Relaxed structures from a DFT study of a regular Al-O bond near the interface of amorphous Al2O3 on amorphous InGa3Zn2O8

They can include metastable forms and reference structures, such as a clean host or a free molecule. Learned potentials proposed many of the starting structures, and made any amorphous part.

A reaction's end (Al52Ga30H2In10O158Zn20), relaxed in r2SCAN:
272
Lattice="11 0 0 0 11 0 0 0 25.3497" pbc="T T T"
O 7.89 9.394 0.186
Ga 8.348 3.942 0.272
O 0.313 9.924 0.26
In 2.522 3.913 0.462
O 5.581 7.192 0.61
Zn 7.598 0.35 0.667
Zn 3.656 0.678 0.722
Ga 9.607 9.111 0.915
Ga 5.541 5.245 0.956
Ga 3.471 7.368 0.987
O 3.69 5.489 1.141
O 8.985 5.509 1.082
O 5.831 3.223 1.193
O 1.548 7.754 1.176
In 0.032 6.213 1.28
O 9.019 2.85 1.596
O 3.037 2.294 1.675
Zn 10.953 2.863 1.737
O 3.333 10.06 1.69
O 0.392 0.987 1.785
Zn 1.465 9.735 1.902
O 6.289 0.366 2.131
O 9.013 10.582 2.083
O 0.859 4.454 2.282
O 9.882 7.814 2.305
Ga 6.054 2.103 2.605
Zn 8.315 6.412 2.721
O 6.028 5.53 2.771
O 3.973 7.806 2.767
O 7.261 8.021 2.976
Ga 10.287 0.37 3.186
Zn 8.755 3.648 3.308
Ga 5.658 7.296 3.359
Ga 3.885 9.833 3.423
In 7.31 10.029 3.419
Ga 2.848 2.005 3.456
O 0.401 9.828 3.588
O 0.96 6.707 3.781
O 4.668 2.535 3.851
O 7.308 2.456 3.901
Zn 4.804 4.578 3.896
Ga 10.729 8.068 3.945
O 2.893 0.318 4.084
Ga 1.301 4.802 4.053
O 10.014 1.915 4.235
O 8.743 5.27 4.253
Zn 2.799 7.131 4.286
O 5.458 9.738 4.36
O 1.774 2.947 4.56
O 3.128 5.226 4.648
O 8.729 10.7 4.846
O 3.001 8.888 5.017
Zn 1.648 10.318 5.11
Ga 8.315 1.532 5.188
O 5.251 7.202 5.174
Ga 5.471 2.435 5.57
O 5.905 4.243 5.596
O 10.079 7.999 5.628
Zn 10.704 2.921 5.849
O 0.527 4.713 5.782
Ga 4.682 8.838 5.96
O 6.658 1.121 6.064
In 7.825 5.015 6.155
Zn 4.829 5.836 6.41
O 8.742 2.9 6.458
In 2.441 3.877 6.53
Zn 10.766 6.318 6.592
In 9.118 9.564 6.644
O 4.016 2.399 6.722
O 0.621 10.299 6.689
O 4.563 10.435 6.979
O 7.081 9.127 7.149
O 0.949 2.465 7.403
Ga 6.354 10.804 7.373
O 9.184 5.774 7.466
O 1.334 7.035 7.503
Zn 1.607 0.643 7.63
O 6.353 5.945 7.649
O 3.663 5.075 7.743
O 4.263 8.015 7.74
Ga 0.869 8.748 7.76
O 8.781 0.247 8.01
Ga 4.422 1.889 8.439
In 8.013 2.241 8.422
O 10.119 8.91 8.478
Ga 3.89 9.746 8.645
O 6.113 1.16 8.676
Zn 2.932 6.716 8.653
In 6.219 7.789 8.745
O 3.125 0.691 8.888
O 2.084 9.393 8.937
Ga 5.476 4.797 8.957
Ga 0.369 2.696 9.182
O 7.145 3.981 9.241
Zn 8.778 5.145 9.217
O 9.651 3.223 9.469
O 5.5 9.661 9.628
O 0.209 0.849 9.718
O 4.508 3.26 9.664
Ga 9.563 10.876 9.707
O 1.63 3.923 9.785
O 4.887 6.291 9.93
Ga 9.535 7.866 9.879
O 7.815 7.244 9.975
O 10.152 6.212 10.327
Zn 1.818 10.919 10.273
Zn 6.296 0.219 10.532
O 8.187 0.949 10.532
O 2.299 6.891 10.728
Ga 3.085 3.318 10.802
O 9.798 9.42 10.982
In 0.827 5.388 11.122
O 2.967 9.802 11.325
O 2.419 1.76 11.542
In 9.053 2.621 11.514
Zn 7.736 6.27 11.717
Ga 4.294 6.422 11.678
O 10.982 3.45 11.938
O 5.267 1.034 12.026
O 3.473 4.674 12.036
Ga 2.189 8.315 11.953
O 8.236 4.459 12.227
Zn 3.569 0.249 12.4
O 5.982 6.893 12.406
Ga 0.968 1.595 12.724
O 10.175 1.12 12.783
Ga 9.81 8.989 12.783
O 8.44 7.764 13.005
O 3.468 7.487 13.055
O 0.627 8.318 13.073
O 0.542 5.603 13.279
O 1.801 0.033 13.406
Ga 6.052 1.881 13.39
Ga 6.673 8.234 13.504
O 7.894 2.072 13.615
Al 10.982 4.004 13.622
Zn 4.118 4.225 13.735
O 5.958 3.684 13.777
O 6.57 10.04 13.807
Al 7.814 4.043 13.881
O 1.22 2.836 14.088
Ga 9.156 0.798 14.305
Al 0.673 6.993 14.281
O 9.649 9.972 14.355
O 9.549 3.895 14.648
O 7.522 5.563 14.851
Al 3.736 7.497 14.856
Al 1.876 10.345 14.978
O 4.207 5.693 15.088
O 5.772 7.608 15.116
O 3.294 9.293 15.129
O 5.394 1.358 15.152
H 3.273 1.093 15.298
O 2.067 6.767 15.287
Al 6.418 10.855 15.329
O 10.323 7.291 15.356
O 3.291 3.415 15.559
Al 5.9 5.793 15.65
O 2.418 0.95 15.738
Al 1.561 2.589 15.827
Al 8.746 6.527 15.786
O 8.045 0.392 15.891
O 10.652 1.825 15.92
Al 2.572 5.147 15.91
Al 9.912 9.007 15.873
O 8.271 8.259 16.13
O 0.583 9.801 16.079
Al 4.832 2.744 16.248
O 0.864 4.267 16.187
Al 9.909 3.623 16.438
H 10.538 1.068 16.513
O 5.708 9.819 16.527
O 5.864 4.136 16.561
Al 6.585 8.243 16.768
Al 4.039 9.406 16.776
O 8.211 2.88 16.97
O 9.075 5.202 16.96
O 4.075 7.686 17.016
O 6.772 6.39 17.187
Al 7.412 4.426 17.393
Al 8.022 1.216 17.491
O 2.716 5.322 17.645
O 2.877 10.338 17.598
O 4.369 1.94 17.724
O 1.655 2.456 17.761
Al 1.15 9.675 17.817
Al 2.788 1.058 18.166
Al 2.937 7.003 18.168
O 1.498 8.008 18.22
O 10.304 9.153 18.21
O 6.626 0.619 18.347
O 10.445 3.482 18.253
Al 1.256 4.383 18.253
O 9.509 0.845 18.41
O 6.912 8.544 18.493
O 0.214 5.788 18.565
O 0.973 0.244 18.686
Al 0.035 1.855 18.686
Al 9.571 5.113 18.983
Al 7.338 6.854 18.966
Al 10.843 7.48 18.988
O 7.635 4.785 19.106
O 9.083 6.901 19.111
Al 5.284 1.54 19.267
Al 9.585 10.313 19.39
Al 6.448 9.98 19.54
O 4.715 9.36 19.563
O 3.482 0.967 19.802
O 3.546 6.819 19.785
O 1.964 4.262 20.03
O 6.036 6.418 20.089
O 6.122 2.864 20.177
O 8.093 10.214 20.232
O 0.58 1.929 20.353
Al 6.241 4.666 20.544
Al 1.092 0.168 20.579
O 5.769 0.417 20.634
Al 4.973 7.835 20.578
O 2.178 9.753 20.607
O 9.924 4.742 20.684
O 0.286 7.506 20.705
Al 3.881 10.437 20.746
Al 3.042 5.49 20.802
O 10.528 10.392 20.846
Al 1.443 3.093 21.278
O 4.458 4.566 21.343
O 6.395 8.73 21.321
Al 6.719 1.713 21.579
Al 0.168 5.846 21.585
Al 1.826 8.179 21.558
O 8.395 2.394 21.949
O 1.937 6.278 21.93
O 3.72 8.291 21.86
Al 7.727 9.67 21.899
O 7.297 4.907 22.024
Al 8.972 4.258 22.116
O 1.13 0.413 22.35
O 2.789 2.482 22.286
O 0.55 4.046 22.418
O 4.004 10.955 22.524
Al 4.245 3.414 22.678
O 9.186 9.097 22.746
Al 10.713 10.226 22.668
O 7.123 0.159 22.777
O 9.862 6.01 22.811
O 5.735 2.49 22.856
O 0.905 8.843 23.043
Al 2.601 0.866 23.103
O 5.096 6.415 23.258
Al 6.66 5.795 23.428
Al 4.304 7.922 23.466
Al 5.48 10.838 23.537
Al 8.795 1.767 23.576
Al 9.339 7.495 23.563
O 10.079 0.578 23.927
O 9.364 3.627 23.916
O 7.653 7.151 23.994
Al 0.134 4.005 24.098
O 5.518 9.144 24.053
O 4.129 3.529 24.434
O 2.981 8.03 24.608
O 2.203 0.593 24.751
Al 5.778 2.619 24.771
O 6.72 4.625 24.806
Al 1.153 8.408 24.79
O 5.201 0.888 24.912
O 7.601 1.979 24.871
O 0.99 5.223 24.994
O 10.363 7.729 24.985
O 0.612 2.636 25.103
Al 6.677 8.228 25.053
Al 0.5 0.783 25.282

A reaction's end (Al52Ga30H2In10O158Zn20), relaxed in HSE06:
272
Lattice="11 0 0 0 11 0 0 0 25.3497" pbc="T T T"
Ga 8.361 3.942 0.224
O 7.857 9.364 0.218
O 0.264 9.9 0.276
In 2.522 3.899 0.406
Zn 7.525 0.304 0.701
Zn 3.573 0.68 0.667
O 5.597 7.198 0.699
Ga 5.533 5.248 0.948
Ga 9.572 9.083 0.925
Ga 3.432 7.338 0.982
O 3.676 5.469 1.117
O 8.938 5.496 1.145
O 5.78 3.19 1.198
In 10.969 6.191 1.233
O 1.503 7.717 1.173
O 8.974 2.864 1.598
O 0.327 0.99 1.735
O 2.959 2.303 1.67
Zn 10.924 2.878 1.661
O 3.268 10.122 1.742
Zn 1.425 9.693 1.887
O 8.966 10.54 2.139
O 6.273 0.357 2.197
O 0.732 4.484 2.341
O 9.866 7.798 2.325
Ga 6.042 2.103 2.613
O 5.978 5.527 2.783
Zn 8.292 6.417 2.77
O 3.919 7.82 2.753
Ga 10.273 0.383 3.134
O 7.237 8.006 3.103
Zn 8.683 3.677 3.28
Ga 5.601 7.302 3.331
Ga 2.822 2.022 3.455
Ga 3.835 9.88 3.454
In 7.276 10.012 3.477
O 0.362 9.84 3.587
O 4.648 2.549 3.854
O 7.276 2.454 3.938
Zn 4.768 4.584 3.905
O 0.938 6.734 3.892
Ga 10.698 8.083 3.962
O 2.859 0.361 4.137
Ga 1.253 4.824 4.077
O 9.998 1.841 4.279
O 8.686 5.244 4.306
Zn 2.792 7.14 4.298
O 5.405 9.742 4.381
O 1.754 2.959 4.572
O 3.094 5.213 4.658
O 8.625 10.677 4.942
O 2.939 8.923 5.018
Zn 1.582 10.347 5.114
Ga 8.3 1.52 5.208
O 5.116 7.217 5.154
Ga 5.481 2.459 5.556
O 5.904 4.266 5.617
O 10.021 8.021 5.636
O 0.517 4.695 5.82
Zn 10.703 2.901 5.867
Ga 4.591 8.849 5.968
O 6.633 1.146 6.093
In 7.805 4.978 6.21
Zn 4.797 5.854 6.421
O 8.751 2.852 6.5
In 2.434 3.86 6.514
Zn 10.743 6.336 6.585
O 4.052 2.453 6.734
In 9.125 9.589 6.705
O 0.545 10.299 6.685
O 4.538 10.437 6.983
O 7.104 9.182 7.227
O 0.967 2.462 7.448
Ga 6.305 10.819 7.373
O 9.184 5.721 7.47
O 1.317 7.07 7.483
O 3.606 5.092 7.731
O 6.303 6.012 7.656
Zn 1.494 0.575 7.789
O 4.213 8.051 7.791
Ga 0.843 8.759 7.774
O 8.876 0.267 8.097
Ga 4.456 1.938 8.444
In 8.065 2.223 8.495
O 10.11 8.856 8.486
O 6.142 1.185 8.679
Zn 2.865 6.694 8.703
Ga 3.867 9.792 8.669
In 6.179 7.833 8.767
O 3.176 0.747 8.885
O 2.027 9.578 8.863
Ga 5.467 4.84 8.96
O 7.14 3.997 9.069
Ga 0.389 2.743 9.216
Zn 8.797 5.132 9.245
O 9.674 3.229 9.543
O 5.504 9.72 9.607
O 0.275 0.878 9.705
O 4.496 3.315 9.65
Ga 9.614 10.947 9.801
O 1.603 3.968 9.857
Ga 9.491 7.916 9.93
O 4.863 6.303 9.968
O 7.773 7.316 9.973
Zn 1.968 0.081 10.372
O 10.062 6.246 10.384
Zn 6.343 0.258 10.534
O 8.247 1.033 10.568
O 2.105 6.91 10.643
Ga 3.084 3.361 10.826
O 9.778 9.478 11.002
In 0.722 5.402 11.22
O 3.024 9.768 11.271
O 2.454 1.762 11.501
In 9.195 2.612 11.688
Zn 7.825 6.307 11.738
Ga 4.429 6.37 11.765
Ga 2.201 8.288 11.895
O 5.383 1.022 12.044
O 3.575 4.665 12.049
O 10.985 3.581 12.1
O 8.189 4.45 12.144
O 6.067 6.902 12.426
Zn 3.804 0.068 12.491
O 10.328 1.057 12.815
Ga 1.138 1.485 12.817
Ga 9.838 9.088 12.856
O 3.499 7.482 12.985
O 8.488 7.83 12.967
O 0.635 8.346 13
O 0.709 5.652 13.32
Ga 6.208 1.855 13.418
O 2.158 0.034 13.48
O 8.053 2.105 13.619
Ga 6.738 8.23 13.555
O 6.013 3.657 13.703
Zn 4.145 4.144 13.779
Al 7.838 4.102 13.836
O 6.537 10.022 13.797
Al 0.17 4.07 13.875
O 1.349 2.751 14.068
Al 0.744 7.079 14.287
H 0.331 0.095 14.543
O 9.656 9.992 14.453
Ga 9.395 0.966 14.578
O 9.538 4.056 14.615
O 7.499 5.606 14.809
Al 3.774 7.514 14.824
O 4.22 5.713 15.022
H 0.457 0.603 15.074
O 5.524 1.357 15.119
O 5.793 7.612 15.117
O 3.45 9.303 15.12
Al 2.085 10.468 15.148
O 2.129 6.844 15.293
O 10.351 7.263 15.314
Al 6.471 10.832 15.331
O 3.331 3.441 15.521
Al 5.888 5.798 15.649
Al 8.799 6.477 15.724
Al 1.572 2.565 15.839
O 0.883 4.324 15.848
O 8.054 0.396 15.911
O 10.494 1.951 15.939
Al 2.565 5.165 15.866
Al 9.998 8.964 15.948
O 0.766 9.548 16.037
O 2.333 0.964 16.063
O 8.313 8.191 16.119
Al 4.835 2.7 16.176
Al 9.818 3.58 16.406
O 5.846 4.137 16.499
O 5.791 9.793 16.551
Al 6.646 8.206 16.765
Al 4.128 9.34 16.774
O 8.131 2.893 16.994
O 9.036 5.197 16.954
O 4.119 7.633 17.048
O 6.731 6.369 17.205
Al 7.359 4.447 17.389
Al 8.041 1.222 17.484
O 2.65 5.309 17.615
O 2.963 10.201 17.646
O 4.399 1.948 17.669
O 1.641 2.594 17.766
Al 1.221 9.613 17.772
Al 2.771 1.028 17.919
O 10.284 9.126 18.105
O 10.418 3.499 18.203
Al 2.943 6.973 18.17
O 6.625 0.62 18.347
O 1.495 7.964 18.28
Al 1.274 4.354 18.356
O 9.454 0.829 18.473
Al 0.014 1.82 18.501
O 6.936 8.535 18.491
O 0.99 0.225 18.557
O 0.21 5.751 18.601
Al 9.555 5.08 18.966
Al 7.341 6.837 18.961
Al 10.841 7.452 18.976
O 7.597 4.799 19.108
O 9.086 6.88 19.105
Al 5.228 1.557 19.218
Al 9.553 10.265 19.334
Al 6.467 10.062 19.408
O 4.801 9.363 19.637
O 3.486 0.943 19.669
O 3.557 6.793 19.793
O 6.051 2.915 20.14
O 1.968 4.26 20.079
O 6.05 6.447 20.117
O 0.572 1.912 20.221
O 8.064 10.106 20.223
Al 1.078 0.168 20.459
Al 6.23 4.704 20.541
O 5.799 0.467 20.632
Al 4.993 7.844 20.633
O 2.187 9.757 20.591
O 9.873 4.712 20.686
O 0.27 7.506 20.695
Al 3.865 10.476 20.674
Al 3.029 5.5 20.84
O 10.537 10.336 20.759
Al 1.387 3.036 21.242
O 4.453 4.597 21.401
Al 6.661 1.819 21.487
Al 0.131 5.835 21.544
Al 1.812 8.164 21.535
O 6.339 8.63 21.575
O 1.887 6.261 21.937
O 3.676 8.22 21.879
Al 7.704 9.594 21.883
O 8.335 2.356 21.977
O 7.269 4.881 22.043
Al 8.955 4.223 22.151
O 1.086 0.427 22.256
O 2.764 2.452 22.252
O 0.498 3.985 22.397
O 3.994 10.942 22.479
Al 10.714 10.193 22.578
Al 4.215 3.379 22.661
O 9.187 9.068 22.708
O 7.194 0.115 22.844
O 5.703 2.446 22.849
O 9.866 6.039 22.776
Al 2.557 0.826 23.035
O 0.903 8.849 23.036
Al 6.646 5.78 23.443
O 5.082 6.418 23.412
Al 8.524 1.375 23.466
Al 9.324 7.486 23.541
Al 4.284 7.932 23.479
Al 5.459 10.824 23.51
O 10.025 0.485 23.866
O 9.317 3.772 23.944
O 7.652 7.126 24.023
Al 0.083 3.968 24.069
O 5.46 9.161 24.127
O 4.104 3.482 24.418
O 2.956 8.037 24.634
O 2.138 0.551 24.686
Al 5.758 2.59 24.772
O 6.689 4.602 24.833
Al 1.121 8.403 24.777
O 5.165 0.863 24.904
O 7.574 1.91 24.869
O 0.963 5.151 25.012
O 10.337 7.713 24.982
Al 6.643 8.201 25.047
O 0.557 2.596 25.07
Al 0.431 0.755 25.22

A reaction's end (Al52Ga30H2In10O158Zn20), relaxed in HSE06:
272
Lattice="11 0 0 0 11 0 0 0 25.3497" pbc="T T T"
Ga 8.383 3.923 0.228
O 7.868 9.343 0.228
O 0.298 9.876 0.277
In 2.54 3.877 0.398
Zn 7.515 0.279 0.682
Zn 3.617 0.665 0.671
O 5.608 7.183 0.676
Ga 5.552 5.225 0.943
Ga 9.591 9.07 0.924
Ga 3.463 7.316 0.972
O 3.698 5.446 1.11
O 8.954 5.483 1.144
O 5.787 3.165 1.197
In 10.987 6.173 1.23
O 1.531 7.691 1.168
O 9 2.853 1.607
O 0.355 0.982 1.737
O 2.985 2.289 1.67
Zn 10.944 2.868 1.656
O 3.294 10.11 1.747
Zn 1.455 9.663 1.887
O 8.992 10.525 2.141
O 6.283 0.334 2.193
O 0.754 4.473 2.336
O 9.891 7.786 2.326
Ga 6.056 2.08 2.613
O 3.948 7.803 2.74
O 6 5.507 2.772
Zn 8.318 6.404 2.768
Ga 10.3 0.371 3.13
O 7.258 7.99 3.091
Zn 8.69 3.661 3.285
Ga 5.626 7.28 3.315
Ga 2.835 2.01 3.452
Ga 3.864 9.879 3.456
In 7.301 9.995 3.466
O 0.389 9.829 3.591
O 7.295 2.422 3.933
O 4.664 2.529 3.855
Zn 4.788 4.562 3.891
O 0.965 6.727 3.884
Ga 10.723 8.072 3.963
O 2.88 0.354 4.142
Ga 1.274 4.82 4.069
O 10.017 1.813 4.292
O 8.696 5.229 4.307
Zn 2.822 7.13 4.276
O 5.433 9.746 4.388
O 1.77 2.954 4.567
O 3.118 5.203 4.651
O 2.969 8.909 5.002
O 8.624 10.653 4.957
O 5.147 7.207 5.135
Zn 1.613 10.327 5.119
Ga 8.315 1.499 5.213
Ga 5.482 2.441 5.562
O 5.916 4.243 5.606
O 10.049 8.011 5.639
O 0.536 4.701 5.811
Zn 10.697 2.919 5.864
Ga 4.621 8.838 5.956
O 6.649 1.149 6.118
In 7.813 4.97 6.212
Zn 4.819 5.84 6.392
O 8.756 2.844 6.496
In 2.446 3.852 6.502
Zn 10.766 6.331 6.607
O 4.049 2.432 6.736
In 9.117 9.554 6.707
O 0.618 10.283 6.717
O 4.542 10.431 6.982
O 7.095 9.161 7.239
O 0.958 2.494 7.45
Ga 6.311 10.808 7.375
O 9.203 5.699 7.469
O 1.337 7.056 7.523
O 6.319 5.994 7.633
O 3.641 5.067 7.715
O 4.232 8.038 7.749
Zn 1.475 0.622 7.777
Ga 0.877 8.755 7.817
O 8.851 0.25 8.079
Ga 4.43 1.913 8.451
In 8.031 2.21 8.479
O 10.12 8.846 8.47
O 6.11 1.152 8.695
Zn 2.922 6.695 8.675
Ga 3.863 9.77 8.651
In 6.18 7.801 8.765
O 3.135 0.724 8.877
Ga 5.44 4.814 8.931
O 2.063 9.475 8.976
O 7.114 3.981 9.065
Ga 0.366 2.764 9.218
Zn 8.786 5.152 9.255
O 9.642 3.225 9.527
O 5.467 9.67 9.635
O 0.251 0.88 9.668
O 4.465 3.287 9.662
Ga 9.585 10.947 9.789
O 1.599 3.967 9.863
O 4.848 6.297 9.912
O 7.813 7.22 9.92
Ga 9.516 7.89 9.914
O 10.19 6.257 10.316
Zn 1.931 0.091 10.378
O 8.203 1.02 10.547
Zn 6.266 0.238 10.559
O 2.285 6.913 10.755
Ga 3.063 3.33 10.851
O 9.746 9.466 10.973
In 0.796 5.425 11.24
O 2.929 9.87 11.42
O 2.386 1.766 11.567
In 9.149 2.624 11.63
Zn 7.681 6.324 11.721
Ga 4.234 6.457 11.679
O 5.278 1.062 12.023
O 3.485 4.697 12.028
Ga 2.163 8.36 11.984
O 10.96 3.572 12.053
O 8.232 4.512 12.114
O 5.926 6.95 12.354
Zn 3.683 0.172 12.63
O 10.268 1.049 12.763
Ga 9.784 9.045 12.819
Ga 1.051 1.499 12.89
O 8.384 7.849 12.906
O 0.55 8.287 12.97
O 3.439 7.548 13.059
Ga 6.154 1.93 13.337
O 0.694 5.626 13.367
O 8 2.117 13.507
Ga 6.633 8.248 13.504
O 6.025 3.743 13.572
O 2.036 0.141 13.672
Zn 4.208 4.316 13.733
O 6.444 10.043 13.731
Al 0.067 4.051 13.776
Al 7.82 4.171 13.792
O 1.237 2.797 14.148
Al 0.7 7.08 14.309
Ga 9.174 0.829 14.39
O 9.629 9.981 14.389
O 9.514 4.084 14.622
O 7.488 5.676 14.756
Al 3.72 7.612 14.882
O 5.575 1.426 15.042
O 4.202 5.822 15.026
O 5.773 7.673 15.116
O 3.386 9.386 15.187
O 2.073 6.874 15.336
O 10.302 7.287 15.321
Al 6.352 10.83 15.277
O 3.375 3.581 15.435
Al 2.127 10.702 15.376
Al 5.879 5.846 15.616
H 10.939 1.418 15.842
O 10.021 1.841 15.762
Al 1.872 2.549 15.814
Al 8.744 6.513 15.757
O 7.939 0.316 15.861
H 0.986 1.009 15.869
Al 2.596 5.222 15.883
Al 9.949 9.007 15.939
O 3.126 1.206 15.999
O 0.673 9.691 16.035
Al 4.785 2.661 16.125
O 0.991 4.224 16.142
O 8.268 8.23 16.12
Al 9.688 3.538 16.406
O 5.834 4.159 16.364
O 5.708 9.841 16.558
Al 6.595 8.258 16.761
O 8.972 5.168 16.944
Al 4.049 9.421 16.851
O 8.035 2.875 17.012
O 4.069 7.709 17.064
O 6.703 6.384 17.18
Al 7.995 1.172 17.427
Al 7.268 4.433 17.373
O 2.77 10.37 17.538
O 2.707 5.337 17.632
O 4.581 2.207 17.793
O 1.679 2.404 17.781
Al 1.087 9.624 17.771
Al 3.051 1.184 17.901
O 10.423 3.416 18.136
Al 1.221 4.347 18.135
O 10.211 9.063 18.071
Al 2.915 7 18.172
O 1.469 7.991 18.262
O 6.622 0.572 18.365
O 9.414 0.864 18.43
O 0.16 5.735 18.506
O 6.886 8.519 18.494
Al 0.027 1.769 18.595
O 0.694 0.051 18.739
Al 9.522 5.064 18.936
Al 7.311 6.831 18.947
Al 10.803 7.428 18.941
O 7.547 4.8 19.086
O 9.055 6.851 19.105
Al 5.364 1.574 19.266
Al 9.655 10.317 19.314
Al 6.482 10.015 19.478
O 3.6 0.939 19.619
O 4.74 9.385 19.56
O 3.546 6.818 19.784
O 1.93 4.263 19.999
O 6.043 6.448 20.138
O 6.15 2.9 20.213
O 8.133 10.121 20.175
O 0.59 1.877 20.284
Al 1.018 0.113 20.55
Al 6.247 4.697 20.55
O 9.879 4.683 20.648
Al 4.972 7.859 20.576
O 2.2 9.771 20.627
O 5.847 0.452 20.675
O 0.287 7.475 20.653
Al 3.878 10.489 20.669
Al 3.024 5.469 20.769
O 10.485 10.303 20.871
Al 1.412 3.065 21.208
O 4.447 4.565 21.36
O 6.351 8.755 21.401
Al 6.727 1.792 21.538
Al 0.15 5.812 21.505
Al 1.827 8.139 21.52
Al 7.766 9.621 21.832
O 1.909 6.238 21.902
O 3.702 8.222 21.867
O 8.395 2.352 22.01
O 7.296 4.871 22.044
Al 8.989 4.216 22.145
O 2.771 2.44 22.228
O 1.08 0.382 22.335
O 0.506 3.984 22.379
O 4.008 10.951 22.476
Al 4.231 3.36 22.641
O 9.881 6.019 22.743
Al 10.708 10.15 22.652
O 7.242 0.126 22.839
O 9.172 9.041 22.752
O 5.728 2.438 22.865
Al 2.568 0.824 23.047
O 0.904 8.788 23.039
Al 6.665 5.749 23.445
O 5.107 6.399 23.381
Al 8.571 1.378 23.497
Al 9.341 7.45 23.542
Al 4.3 7.906 23.462
Al 5.49 10.812 23.48
O 10.036 0.46 23.928
O 9.347 3.773 23.956
O 7.668 7.095 24.019
Al 0.112 3.962 24.06
O 5.507 9.133 24.063
O 4.112 3.455 24.404
O 2.985 8.021 24.628
O 2.179 0.553 24.706
Al 5.775 2.572 24.769
O 6.703 4.58 24.837
Al 1.145 8.367 24.779
O 5.212 0.827 24.901
O 7.599 1.911 24.883
O 0.989 5.145 25.004
O 10.349 7.687 24.987
Al 6.664 8.183 25.03
O 0.588 2.589 25.065
Al 0.466 0.742 25.23
